Relaxed structures from a DFT study of F on O's site in a stack of orthorhombic Hf0.5Zr0.5O2 between TiN(111) electrodes

They can include metastable forms and reference structures, such as a clean host or a free molecule. Learned potentials proposed many of the starting structures, and made any amorphous part.

A periodic cell (FHf36N60O143Ti80Zr36, net moment 1.2 μB), relaxed in r2SCAN:
356
Lattice="15.1531 0 0 0 10.5307 0 -2.4378 1.1262 24.9902" pbc="T T T"
Ti 11.776 0.087 0.002
Ti 8.751 0.152 0.002
Ti 1.098 2.756 0.045
Ti 4.084 2.845 0.027
Ti 10.158 2.768 0.018
Ti 1.097 8.027 0.043
Ti 4.1 8.113 0.02
Ti 10.235 8.092 0.001
Ti 2.668 0.174 0.087
Ti 2.658 5.434 0.077
N 10.218 6.3 1.003
N 1.113 1.023 1.147
N 10.25 1.023 1.088
N 4.154 1.083 1.131
N 7.18 1.089 1.055
N 13.258 1.055 1.097
N 2.6 3.677 1.145
N 5.645 3.726 1.079
N 8.691 3.701 1.063
N 11.723 3.668 1.067
N 14.742 3.67 1.103
N 1.116 6.293 1.145
N 4.145 6.346 1.128
N 7.171 6.347 1.069
N 13.241 6.3 1.076
N 8.693 8.944 1.072
N 11.743 8.921 1.097
N 14.755 8.941 1.127
N 5.654 8.984 1.102
N 2.604 8.944 1.151
Ti 10.214 4.585 2.248
Ti 8.689 7.193 2.231
Ti 2.62 1.948 2.342
Ti 8.692 1.934 2.267
Ti 11.737 1.929 2.269
Ti 14.745 1.92 2.326
Ti 5.651 1.958 2.28
Ti 13.244 4.538 2.279
Ti 1.113 4.559 2.331
Ti 4.144 4.581 2.327
Ti 7.184 4.556 2.262
Ti 2.623 7.207 2.345
Ti 5.658 7.225 2.276
Ti 11.734 7.195 2.264
Ti 14.748 7.178 2.331
Ti 1.103 9.826 2.338
Ti 4.158 9.844 2.329
Ti 7.183 9.834 2.27
Ti 10.217 9.84 2.306
Ti 13.247 9.801 2.3
N 5.669 0.196 3.525
N 8.706 0.181 3.508
N 11.73 0.173 3.535
N 7.184 2.816 3.503
N 10.216 2.81 3.51
N 13.232 2.808 3.545
N 8.708 5.448 3.488
N 11.724 5.437 3.512
N 5.666 5.461 3.521
N 7.191 8.079 3.508
N 10.217 8.065 3.51
N 2.622 0.175 3.576
N 14.744 0.177 3.57
N 1.102 2.807 3.578
N 4.142 2.811 3.558
N 2.624 5.437 3.578
N 14.74 5.44 3.561
N 1.103 8.073 3.581
N 4.142 8.074 3.563
N 13.231 8.067 3.552
Ti 7.199 1.046 4.711
Ti 8.695 3.695 4.724
Ti 7.197 6.309 4.713
Ti 10.207 6.34 4.746
Ti 8.699 8.948 4.732
Ti 1.117 1.045 4.841
Ti 4.141 1.042 4.807
Ti 13.208 1.037 4.798
Ti 10.209 1.071 4.761
Ti -0.401 3.701 4.798
Ti 2.652 3.687 4.805
Ti 5.656 3.685 4.771
Ti 11.71 3.689 4.781
Ti 1.12 6.323 4.836
Ti 4.139 6.31 4.819
Ti 13.207 6.301 4.787
Ti 5.671 8.944 4.768
Ti -0.411 8.961 4.802
Ti 2.639 8.961 4.814
Ti 11.715 8.954 4.799
N 8.703 1.918 5.936
N 5.706 1.95 5.949
N 10.207 4.548 5.932
N 7.215 4.586 5.895
N 8.702 7.186 5.932
N 10.2 9.813 5.945
N 7.192 9.865 5.914
N -0.435 1.926 6.002
N 2.645 1.901 6.014
N 11.718 1.958 5.971
N 1.088 4.567 5.988
N 4.169 4.552 6.015
N 13.174 4.595 6
N -0.433 7.191 6.005
N 2.646 7.163 6.032
N 5.687 7.203 5.968
N 11.716 7.219 5.971
N 1.1 9.841 6.01
N 4.173 9.831 5.964
N 13.173 9.863 6.011
Ti 7.241 2.85 7.023
Ti 5.783 5.41 6.985
Ti 7.223 8.104 7.028
Ti 5.686 10.737 7.034
Ti 1.095 2.823 7.14
Ti 10.21 2.78 7.116
Ti 13.251 2.873 7.101
Ti 2.582 5.303 7.124
Ti -0.491 5.428 7.13
Ti 8.728 5.415 7.058
Ti 11.632 5.512 7.102
Ti 10.204 8.043 7.116
Ti 1.091 8.11 7.142
Ti 13.25 8.133 7.101
Ti 4.198 8.164 7.096
Ti -0.495 10.697 7.133
Ti 8.699 10.674 7.064
Ti 11.62 10.782 7.11
Ti 4.212 2.796 7.156
Ti 2.68 10.635 7.181
O 5.82 3.747 8.18
O 5.798 8.995 8.162
O 1.23 1.135 8.346
O -0.556 3.524 8.436
O 8.704 3.598 8.445
O 1.276 6.399 8.364
O -0.565 8.801 8.432
O 8.693 8.865 8.441
O 4.24 0.942 8.499
O 9.944 1.014 8.501
O 9.94 6.283 8.498
F 4.277 6.165 8.636
Zr 2.657 2.316 9.568
Zr 10.449 4.484 9.585
Zr 0.705 4.757 9.577
Zr 2.594 7.655 9.592
Zr 10.442 9.743 9.592
Zr 0.689 10.038 9.58
Zr 8.109 1.837 9.708
Zr 8.079 7.119 9.714
Zr 13.111 1.707 9.832
Zr 13.107 6.972 9.826
Zr 4.824 9.743 9.786
Zr 4.943 4.334 9.912
O 6.662 0.602 10.621
O 6.639 5.848 10.595
O 6.618 3.174 10.728
O 11.716 3.181 10.705
O 11.714 8.445 10.702
O 6.61 8.45 10.698
O 11.707 0.543 10.822
O 11.703 5.811 10.824
O 1.782 0.75 11.015
O 1.341 3.296 10.994
O 1.78 6.017 11.009
O 1.311 8.578 11.013
O 9.183 3.109 11.13
O -0.809 5.533 11.083
O 9.168 5.764 11.085
O 9.18 8.377 11.124
O -0.812 10.8 11.098
O 9.179 11.021 11.089
O 4.001 2.873 11.223
O 3.979 8.166 11.193
O 14.014 2.782 11.456
O 14 8.036 11.468
O 4.389 5.439 11.615
O 4.405 10.687 11.646
Hf 7.765 4.476 11.948
Hf 7.74 9.735 11.925
Hf 5.551 1.79 12.037
Hf 10.571 1.832 12.047
Hf 12.893 4.397 12.047
Hf 5.529 7.091 12
Hf 10.568 7.1 12.045
Hf 12.891 9.661 12.051
Hf 0.474 1.8 12.215
Hf 2.699 4.453 12.155
Hf 0.467 7.059 12.22
Hf 2.702 9.719 12.162
O 6.896 5.932 13.226
O 11.899 0.611 13.317
O 6.904 0.653 13.251
O 6.471 3.297 13.263
O 11.513 3.255 13.293
O 11.901 5.879 13.313
O 11.51 8.52 13.292
O 6.461 8.563 13.251
O 1.432 3.172 13.479
O 1.768 5.796 13.489
O 1.433 8.431 13.482
O 1.771 11.069 13.493
O 8.856 3.994 13.737
O 8.853 9.255 13.731
O 9.528 1.358 13.798
O 9.526 6.618 13.794
O -0.603 1.279 13.939
O 4.546 1.41 13.939
O -1.258 3.968 13.874
O 3.78 3.958 13.924
O -0.604 6.542 13.94
O 4.539 6.678 13.913
O -1.257 9.234 13.877
O 3.772 9.223 13.94
Zr 5.461 4.867 14.549
Zr 7.842 2.239 14.567
Zr 12.891 2.199 14.626
Zr 10.511 4.837 14.593
Zr 7.84 7.509 14.553
Zr 12.892 7.469 14.624
Zr 5.454 10.124 14.562
Zr 10.499 10.101 14.592
Zr 2.839 2.174 14.729
Zr 2.839 7.433 14.729
Zr 0.396 4.79 14.759
Zr 0.399 10.058 14.758
O 6.486 3.489 15.844
O 6.873 6.105 15.841
O 6.484 8.75 15.844
O 6.87 0.843 15.855
O 11.883 0.842 15.902
O 11.524 3.475 15.879
O 11.883 6.108 15.892
O 11.522 8.742 15.875
O 1.772 0.856 16.013
O 1.435 3.479 16.037
O 1.769 6.122 16.014
O 1.431 8.743 16.039
O 8.883 2.82 16.338
O 8.879 8.086 16.329
O -1.227 2.797 16.416
O 4.445 5.43 16.353
O 9.5 5.431 16.374
O -1.232 8.061 16.419
O 4.45 10.69 16.374
O 9.493 10.703 16.373
O 3.829 2.809 16.457
O -0.617 5.432 16.499
O 3.829 8.075 16.454
O -0.617 10.697 16.498
Hf 5.508 1.89 17.102
Hf 10.519 1.895 17.141
Hf 7.833 4.519 17.126
Hf 5.508 7.154 17.093
Hf 10.52 7.165 17.127
Hf 7.826 9.792 17.125
Hf 2.811 4.541 17.22
Hf 12.864 4.515 17.171
Hf 2.809 9.8 17.221
Hf 12.861 9.782 17.173
Hf 0.423 1.892 17.263
Hf 0.422 7.158 17.267
O 6.506 3.232 18.401
O 11.508 3.262 18.439
O 6.832 5.877 18.419
O 11.861 5.895 18.443
O 6.491 8.502 18.414
O 11.507 8.521 18.433
O 6.832 11.143 18.441
O 1.748 5.814 18.525
O 1.752 11.084 18.521
O 11.854 11.155 18.457
O 1.44 3.187 18.593
O 1.445 8.453 18.593
O 4.445 1.35 18.794
O 4.438 6.612 18.77
O 9.474 1.384 18.881
O -1.263 3.982 18.92
O 3.831 3.96 18.924
O 8.839 3.994 18.92
O 9.475 6.633 18.862
O -1.262 9.249 18.92
O 3.828 9.229 18.933
O 8.84 9.263 18.884
O -0.619 1.348 19.011
O -0.618 6.614 19.015
Zr 7.835 2.225 19.739
Zr 12.869 2.242 19.726
Zr 5.456 4.869 19.664
Zr 10.482 4.89 19.696
Zr 7.839 7.477 19.7
Zr 12.864 7.511 19.721
Zr 5.443 10.147 19.685
Zr 10.467 10.145 19.71
Zr 2.88 2.163 19.776
Zr 0.383 4.811 19.795
Zr 2.895 7.425 19.779
Zr 0.387 10.076 19.789
O 1.701 0.953 21.042
O 6.431 3.548 20.995
O 11.414 3.543 21.061
O 4.202 5.775 21.109
O 1.708 6.215 21.056
O 6.768 6.15 21.091
O 11.881 6.172 21.064
O 6.424 8.787 21.061
O 11.442 8.817 21.057
O 4.185 11.035 21.133
O 6.737 11.428 21.101
O 11.902 11.443 21.091
O 1.409 3.592 21.245
O 1.399 8.854 21.244
O 8.921 8.204 21.328
O -1.262 2.973 21.413
O 3.868 3.088 21.43
O 9.401 5.621 21.377
O -1.254 8.236 21.411
O 3.86 8.336 21.438
O 9.417 10.91 21.366
O 8.846 2.926 21.473
O -0.716 5.522 21.491
O -0.701 10.789 21.492
Hf 7.89 9.801 22.122
Hf 0.285 1.939 22.181
Hf 5.333 1.998 22.218
Hf 7.875 4.617 22.167
Hf 2.851 4.74 22.235
Hf 0.276 7.189 22.193
Hf 5.351 7.226 22.216
Hf 2.831 9.967 22.224
Hf 10.486 2.01 22.267
Hf 12.792 4.639 22.278
Hf 10.467 7.259 22.274
Hf 12.816 9.889 22.26
O 12.208 3.04 23.628
O 4.602 5.684 23.611
O 11.083 5.655 23.59
O 12.232 8.314 23.629
O 10.978 10.95 23.628
O 4.743 11.068 23.649
O 6.352 3.057 23.659
O 1.636 5.755 23.671
O 1.633 11.034 23.659
O 7.773 11.001 23.768
O 0.207 3.055 23.858
O 0.219 8.333 23.858
Ti 10.786 3.934 24.921
Ti 4.73 4.014 24.922
Ti 9.319 6.511 24.916
Ti 6.2 6.585 24.923
Ti 10.845 9.206 24.938
Ti 4.684 9.285 24.922
Ti 3.214 1.303 24.984
Ti 12.328 1.303 24.968
Ti 3.229 6.602 24.969
Ti 12.345 6.576 24.956

A periodic cell (FHf36N60O143Ti80Zr36, net moment 1 μB), relaxed in r2SCAN:
356
Lattice="15.1531 0 0 0 10.5307 0 -2.4378 1.1262 24.9902" pbc="T T T"
Ti 8.81 0.127 0.001
Ti 5.722 0.154 -0.001
Ti 1.166 2.742 0.033
Ti 10.214 2.74 0.022
Ti 4.148 2.824 0.035
Ti 1.166 8.008 0.035
Ti 4.165 8.088 0.027
Ti 2.742 0.153 0.079
Ti 2.729 5.413 0.069
N 10.281 6.272 1.001
N 1.182 1.005 1.133
N 10.315 0.996 1.085
N 13.322 1.028 1.088
N 4.223 1.058 1.131
N 7.246 1.064 1.059
N 11.785 3.638 1.063
N 14.806 3.647 1.093
N 2.67 3.656 1.144
N 5.713 3.698 1.082
N 8.753 3.674 1.069
N 1.185 6.274 1.133
N 4.213 6.317 1.132
N 7.239 6.32 1.076
N 13.306 6.273 1.065
N 2.674 8.922 1.146
N 8.757 8.915 1.07
N 11.808 8.891 1.089
N 14.825 8.917 1.115
N 5.72 8.956 1.103
Ti 10.277 4.554 2.243
Ti 8.753 7.162 2.237
Ti 2.688 1.925 2.338
Ti 5.719 1.927 2.28
Ti 8.749 1.909 2.276
Ti 11.807 1.902 2.264
Ti 14.814 1.89 2.31
Ti 1.187 4.534 2.318
Ti 7.253 4.527 2.269
Ti 13.311 4.514 2.27
Ti 4.211 4.554 2.337
Ti 14.815 7.146 2.316
Ti 2.692 7.184 2.344
Ti 5.731 7.198 2.279
Ti 11.799 7.166 2.253
Ti 1.176 9.802 2.324
Ti 4.223 9.819 2.335
Ti 7.248 9.804 2.27
Ti 10.28 9.809 2.295
Ti 13.318 9.774 2.282
N 5.731 0.166 3.53
N 7.25 2.791 3.509
N 10.28 2.778 3.505
N 13.305 2.779 3.526
N -0.336 5.409 3.546
N 5.732 5.433 3.528
N 8.766 5.418 3.499
N 11.791 5.403 3.498
N 7.251 8.048 3.511
N 10.28 8.033 3.501
N 13.302 8.034 3.532
N 8.769 10.677 3.506
N 11.804 10.666 3.514
N 1.177 2.781 3.568
N 4.208 2.788 3.564
N 2.692 5.412 3.576
N 1.178 8.045 3.569
N 4.21 8.045 3.568
N -0.331 10.678 3.551
N 2.695 10.677 3.576
Ti 7.267 1.016 4.706
Ti 10.287 1.028 4.739
Ti 8.775 3.672 4.74
Ti 7.243 6.276 4.738
Ti 10.298 6.305 4.722
Ti 8.761 8.908 4.729
Ti 1.195 1.016 4.829
Ti 4.205 1.038 4.798
Ti 13.285 0.999 4.77
Ti 11.776 3.647 4.763
Ti -0.34 3.663 4.763
Ti 2.711 3.676 4.83
Ti 5.74 3.655 4.77
Ti 1.198 6.286 4.829
Ti 4.202 6.288 4.822
Ti 13.28 6.264 4.766
Ti -0.337 8.929 4.778
Ti 2.708 8.924 4.834
Ti 5.731 8.917 4.78
Ti 11.786 8.913 4.772
N 5.772 1.917 5.95
N 8.783 1.877 5.932
N 11.81 1.899 5.928
N 7.283 4.544 5.936
N 10.254 4.523 5.939
N 8.773 7.168 5.926
N 11.797 7.175 5.949
N 7.253 9.839 5.91
N 10.272 9.769 5.926
N -0.355 1.896 5.978
N 2.708 1.874 6.019
N 1.178 4.544 5.994
N 4.238 4.524 6.006
N 13.257 4.553 5.969
N 2.703 7.142 6.016
N -0.359 7.161 5.975
N 5.752 7.17 5.981
N 1.168 9.807 5.997
N 4.231 9.788 5.987
N 13.256 9.816 5.973
Ti 7.294 2.796 7.031
Ti 5.779 5.367 7.017
Ti 8.795 5.47 7.047
Ti 7.271 8.096 7.045
Ti 8.783 10.621 7.045
Ti 5.741 10.704 7.041
Ti 10.33 2.688 7.091
Ti 1.152 2.805 7.13
Ti 13.329 2.829 7.063
Ti -0.395 5.394 7.089
Ti 11.712 5.46 7.061
Ti 10.305 7.987 7.113
Ti 1.145 8.066 7.135
Ti 13.329 8.097 7.07
Ti -0.417 10.661 7.098
Ti 11.717 10.725 7.061
Ti 4.273 2.773 7.157
Ti 2.702 5.349 7.203
Ti 4.281 8.047 7.168
Ti 2.734 10.599 7.186
O 5.928 3.655 8.248
O 5.873 9.056 8.189
O 1.25 1.106 8.333
O 10.192 0.901 8.373
O 8.883 3.178 8.448
O -0.529 3.504 8.417
O 10.271 6.287 8.389
O 1.183 6.393 8.355
O -0.522 8.778 8.403
O 8.741 8.861 8.417
O 4.256 0.945 8.498
F 8.146 5.248 9.033
Zr 2.669 2.291 9.547
Zr 10.275 4.499 9.584
Zr 0.705 4.749 9.575
Zr 2.603 7.563 9.586
Zr 10.384 9.737 9.581
Zr 0.706 10.01 9.57
Zr 13.047 1.744 9.81
Zr 7.946 1.913 9.835
Zr 4.916 4.525 9.821
Zr 13.017 7.039 9.833
Zr 7.894 7.207 9.769
Zr 4.789 9.712 9.8
O 6.546 0.616 10.668
O 11.632 3.201 10.663
O 11.639 8.455 10.722
O 11.651 0.563 10.816
O 6.585 3.223 10.788
O 11.636 5.822 10.793
O 6.535 5.92 10.757
O 6.507 8.509 10.756
O 9.091 0.572 11.035
O 1.722 0.759 11.008
O 1.342 3.295 10.966
O -0.881 5.587 11.031
O 1.702 6.01 11.039
O 1.273 8.578 11.019
O 3.966 2.972 11.149
O 9.097 8.457 11.114
O -0.866 10.843 11.064
O 9.126 3.196 11.171
O 9.108 5.861 11.202
O 3.882 8.213 11.282
O 13.971 2.84 11.394
O 13.948 8.091 11.425
O 4.29 10.757 11.614
O 4.303 5.476 11.655
Hf 10.518 1.87 12.036
Hf 12.824 4.436 12.005
Hf 7.693 4.549 12.016
Hf 12.841 9.708 12.042
Hf 7.669 9.787 11.968
Hf 5.435 1.846 12.054
Hf 5.413 7.13 12.078
Hf 10.5 7.131 12.058
Hf 0.411 1.823 12.184
Hf 2.644 4.479 12.178
Hf 0.401 7.092 12.208
Hf 2.634 9.738 12.17
O 6.826 0.706 13.269
O 11.837 0.663 13.303
O 6.393 3.339 13.301
O 11.449 3.302 13.265
O 11.839 5.925 13.288
O 6.825 5.978 13.313
O 6.399 8.614 13.29
O 11.449 8.579 13.294
O 1.357 3.202 13.464
O 1.704 5.833 13.504
O 1.354 8.466 13.493
O 1.699 11.109 13.492
O 8.788 9.297 13.743
O 9.456 1.395 13.774
O -1.323 4.001 13.837
O 8.78 4.04 13.79
O -0.678 1.308 13.902
O 4.463 1.438 13.937
O 3.709 3.982 13.942
O -0.679 6.572 13.921
O 9.486 6.679 13.852
O -1.317 9.266 13.857
O 4.466 6.705 13.974
O 3.705 9.261 13.96
Zr 12.829 2.238 14.608
Zr 7.774 2.271 14.584
Zr 5.395 4.89 14.594
Zr 10.455 4.88 14.596
Zr 7.775 7.539 14.59
Zr 12.824 7.507 14.615
Zr 10.445 10.141 14.587
Zr 5.389 10.159 14.586
Zr 2.755 2.202 14.733
Zr 0.323 4.819 14.75
Zr 2.753 7.472 14.747
Zr 0.336 10.091 14.751
O 6.802 0.875 15.872
O 11.819 0.875 15.886
O 6.425 3.515 15.874
O 11.463 3.503 15.867
O 6.812 6.134 15.886
O 11.825 6.137 15.882
O 6.42 8.782 15.871
O 11.456 8.772 15.876
O 1.705 0.88 16.015
O 1.369 3.505 16.027
O 1.703 6.147 16.023
O 1.365 8.775 16.041
O -1.282 2.828 16.39
O 8.819 2.838 16.358
O 4.388 5.444 16.396
O 9.449 5.45 16.394
O -1.29 8.089 16.403
O 8.813 8.11 16.364
O 4.387 10.714 16.39
O 9.429 10.729 16.368
O 3.762 2.824 16.464
O -0.684 5.461 16.486
O 3.759 8.092 16.476
O -0.688 10.731 16.48
Hf 5.442 1.916 17.124
Hf 10.458 1.916 17.141
Hf 7.78 4.543 17.148
Hf 5.441 7.179 17.12
Hf 10.461 7.185 17.133
Hf 7.77 9.819 17.145
Hf 12.803 4.539 17.162
Hf 2.743 4.555 17.229
Hf 2.747 9.821 17.233
Hf 12.801 9.806 17.164
Hf 0.357 1.916 17.259
Hf 0.355 7.182 17.268
O 6.449 3.25 18.419
O 11.452 3.285 18.433
O 6.779 5.894 18.448
O 11.809 5.916 18.434
O 6.434 8.523 18.433
O 11.451 8.544 18.436
O 11.801 11.177 18.442
O 1.69 5.833 18.53
O 1.689 11.104 18.522
O 6.773 11.162 18.458
O 1.385 3.205 18.582
O 1.389 8.47 18.588
O 4.39 1.364 18.816
O 4.39 6.634 18.805
O 9.425 1.394 18.887
O -1.312 3.995 18.897
O 3.77 3.979 18.932
O 8.786 4.008 18.937
O 9.427 6.647 18.877
O -1.313 9.263 18.899
O 3.767 9.253 18.946
O 8.784 9.283 18.903
O -0.677 1.36 19.002
O -0.674 6.627 19.011
Zr 7.782 2.236 19.749
Zr 12.815 2.261 19.714
Zr 5.404 4.875 19.682
Zr 10.437 4.904 19.699
Zr 7.782 7.487 19.71
Zr 12.81 7.529 19.718
Zr 5.392 10.154 19.704
Zr 10.428 10.158 19.709
Zr 2.817 2.179 19.78
Zr 0.327 4.82 19.792
Zr 2.828 7.44 19.784
Zr 0.328 10.085 19.786
O 1.651 0.952 21.047
O 6.389 3.552 21.005
O 11.839 6.179 21.047
O 11.375 3.548 21.067
O 4.162 5.767 21.14
O 1.658 6.216 21.064
O 6.732 6.151 21.112
O 6.382 8.789 21.07
O 11.4 8.823 21.068
O 6.707 11.43 21.118
O 11.863 11.452 21.062
O 1.377 3.591 21.222
O 1.365 8.852 21.219
O 4.152 11.032 21.167
O 8.878 8.197 21.337
O -1.288 2.986 21.389
O 3.833 3.075 21.421
O 9.369 5.612 21.395
O -1.285 8.25 21.392
O 3.825 8.324 21.43
O 9.393 10.905 21.378
O 8.807 2.92 21.481
O -0.762 5.524 21.483
O -0.751 10.788 21.487
Hf 7.858 9.8 22.123
Hf 0.229 1.94 22.169
Hf 5.302 2.008 22.241
Hf 7.837 4.608 22.183
Hf 2.813 4.715 22.222
Hf 0.221 7.198 22.178
Hf 5.313 7.228 22.232
Hf 2.792 9.95 22.209
Hf 10.454 2.003 22.257
Hf 12.752 4.649 22.285
Hf 10.426 7.249 22.269
Hf 12.762 9.907 22.278
O 12.259 3.034 23.624
O 11.118 5.644 23.581
O 4.689 5.675 23.627
O 12.289 8.305 23.633
O 11.05 10.922 23.596
O 6.408 3.045 23.652
O 1.695 5.725 23.693
O 1.69 11.003 23.678
O 4.823 11.047 23.666
O 0.279 3.043 23.849
O 7.836 10.985 23.777
O 0.293 8.318 23.851
Ti 10.848 3.903 24.919
Ti 4.797 3.995 24.917
Ti 9.382 6.481 24.92
Ti 6.261 6.557 24.933
Ti 12.417 6.554 24.939
Ti 10.911 9.173 24.938
Ti 4.752 9.263 24.917
Ti 9.405 1.185 24.986
Ti 12.398 1.286 24.952
Ti 3.299 6.579 24.975
Ti 7.862 9.191 24.985
